Relaxed surfaces of HfPt (Cmcm)

Miller indices refer to the conventional cell with roughly a = 3.4 Å, b = 10.3 Å, c = 4.3 Å. A slab's termination, or an adsorbate's site, needn't be the most stable one. Unless it was free, the lattice is the bulk crystal's, which may come from another functional.

A (010) slab with Pt2 beyond the crystal's formula (Hf8Pt10), relaxed in r2SCAN:
18
Lattice="5.4518 0 0 1.2582 5.3046 0 0 0 27.2327" pbc="T T F"
Pt 2.52 1.992 8.06
Pt 0.748 0.591 9.506
Pt 4.326 3.42 9.461
Hf 3.609 0.653 9.985
Hf 1.468 3.361 9.985
Hf 4.321 3.416 12.13
Hf 0.735 0.581 12.196
Pt 3.466 0.794 12.662
Pt 1.572 3.19 12.662
Pt 5.138 2.115 14.571
Pt 3.243 4.511 14.571
Hf 5.975 4.723 15.036
Hf 2.389 1.889 15.103
Hf 5.242 1.944 17.248
Hf 3.101 4.652 17.248
Pt 5.962 4.713 17.727
Pt 2.384 1.885 17.772
Pt 4.19 3.312 19.173

A (010) slab with Pt4 beyond the crystal's formula (Hf10Pt14), relaxed in r2SCAN:
24
Lattice="3.381 0 0 0 8.5535 0 0 0 28.57" pbc="T T F"
Pt 0 5.735 7.384
Pt 0 1.205 7.807
Hf 1.691 7.657 7.994
Pt 1.691 3.667 8.37
Hf 0 5.176 9.968
Hf 0 0.961 10.32
Pt 1.691 7.346 10.688
Pt 1.691 3.03 10.942
Pt 1.691 5.235 12.634
Pt 1.691 0.887 12.703
Hf 0 7.31 13.141
Hf 0 3.093 13.191
Hf 1.691 0.949 15.403
Hf 1.691 5.183 15.401
Pt 0 3.111 15.942
Pt 0 7.295 15.86
Pt 0 0.89 17.629
Pt 0 5.211 17.883
Hf 1.691 7.373 18.248
Hf 1.691 3.042 18.605
Pt 0 1.536 20.199
Hf 0 5.523 20.578
Pt 1.691 7.624 20.76
Pt 1.691 3.602 21.189
